Relaxed structures: Fm-3m CsF(100) on F-43m ZnTe(110)

3 cells of CsF(100) on 2 of ZnTe(110), with [011] along [1-10]; the film is strained by +2.3% and −3.6% in the plane and +0.5% along its normal. The learned potential PET-MAD placed the film on the substrate, for up to three pairs of terminations. DFT then relaxed up to 6 Å on each side of the interface, with the rest of the substrate held and the rest of the film rigid, and the same atoms of each slab alone.

The interface (21 Cs, 21 F, 18 Te and 18 Zn atoms), relaxed in r2SCAN+rVV10:
78
Lattice="4.303 0 0 0 12.1707 0 0 0 53.76" pbc="T T F"
Te 2.148 4.4 7.2
Te 2.148 10.485 7.2
Zn 4.298 5.62 7.928
Zn 4.298 11.705 7.928
Zn 2.15 3.059 9.461
Zn 2.15 9.144 9.461
Te 4.3 1.528 9.565
Te 4.3 7.613 9.565
Te 2.152 4.547 11.669
Zn 0.001 6.075 11.712
Te 2.152 10.633 11.669
Zn 0.001 12.16 11.712
Te 0 1.521 13.835
Zn 2.151 3.043 13.835
Te 0 7.607 13.835
Zn 2.151 9.128 13.835
Zn 0 0 15.986
Te 2.151 4.564 15.986
Zn 0 6.085 15.986
Te 2.151 10.649 15.986
Te 0 1.521 18.138
Zn 2.151 3.043 18.138
Te 0 7.607 18.138
Zn 2.151 9.128 18.138
Te 2.151 4.546 20.316
Zn 0 6.073 20.27
Te 2.151 10.631 20.313
Zn 0 12.162 20.274
Te 4.302 1.547 22.42
Te 4.302 7.605 22.427
Zn 2.151 3.082 22.541
Zn 2.151 9.145 22.522
Zn 4.302 5.632 24.093
Zn 4.302 11.746 24.079
Te 2.151 4.41 24.812
Te 2.151 10.515 24.757
Cs 2.135 2.087 28.423
F 4.287 0.056 28.537
Cs 2.136 6.147 28.528
F 4.287 4.119 28.563
F 4.287 8.156 28.623
Cs 2.136 10.184 28.614
F 2.13 2.086 31.435
Cs 4.282 0.077 31.494
Cs 4.281 4.106 31.489
F 2.13 6.141 31.483
Cs 4.283 8.165 31.536
F 2.131 10.208 31.533
F 4.275 0.062 34.49
Cs 2.123 2.09 34.49
F 4.275 4.119 34.49
Cs 2.123 6.147 34.49
F 4.275 8.176 34.49
Cs 2.123 10.204 34.49
Cs 4.275 0.062 37.479
F 2.123 2.09 37.479
Cs 4.275 4.119 37.479
F 2.123 6.147 37.479
Cs 4.275 8.176 37.479
F 2.123 10.204 37.479
F 4.275 0.062 40.468
Cs 2.123 2.09 40.468
F 4.275 4.119 40.468
Cs 2.123 6.147 40.468
F 4.275 8.176 40.468
Cs 2.123 10.204 40.468
Cs 4.282 0.071 43.464
F 2.123 2.1 43.532
Cs 4.282 4.128 43.464
F 2.123 6.157 43.532
Cs 4.282 8.185 43.464
F 2.123 10.214 43.532
F 4.269 0.064 46.373
F 4.269 4.121 46.373
F 4.269 8.178 46.373
Cs 2.121 2.093 46.488
Cs 2.121 6.15 46.488
Cs 2.121 10.207 46.488

The strained slab of Fm-3m CsF(100) alone (21 Cs and 21 F atoms), relaxed in r2SCAN+rVV10:
42
Lattice="4.303 0 0 0 12.1707 0 0 0 32" pbc="T T F"
Cs 2.119 2.103 6.987
Cs 2.097 6.159 6.982
Cs 2.098 10.218 6.984
F 4.259 0.076 7.104
F 4.259 4.131 7.102
F 4.244 8.189 7.093
F 2.08 2.102 9.94
F 2.098 6.158 9.939
F 2.083 10.213 9.937
Cs 4.228 0.066 10.017
Cs 4.241 4.125 10.02
Cs 4.259 8.179 10.013
F 4.262 0.063 13.02
Cs 2.111 2.092 13.02
F 4.262 4.12 13.02
Cs 2.111 6.148 13.02
F 4.262 8.177 13.02
Cs 2.111 10.205 13.02
Cs 4.262 0.063 16.009
F 2.111 2.092 16.009
Cs 4.262 4.12 16.009
F 2.111 6.148 16.009
Cs 4.262 8.177 16.009
F 2.111 10.205 16.009
F 4.262 0.063 18.997
Cs 2.111 2.092 18.997
F 4.262 4.12 18.997
Cs 2.111 6.148 18.997
F 4.262 8.177 18.997
Cs 2.111 10.205 18.997
Cs 4.269 0.072 21.994
Cs 4.269 4.129 21.994
Cs 4.269 8.186 21.994
F 2.11 2.102 22.062
F 2.11 6.158 22.062
F 2.11 10.215 22.062
F 4.256 0.065 24.903
F 4.256 4.122 24.903
F 4.256 8.179 24.903
Cs 2.108 2.094 25.018
Cs 2.108 6.151 25.018
Cs 2.108 10.208 25.018
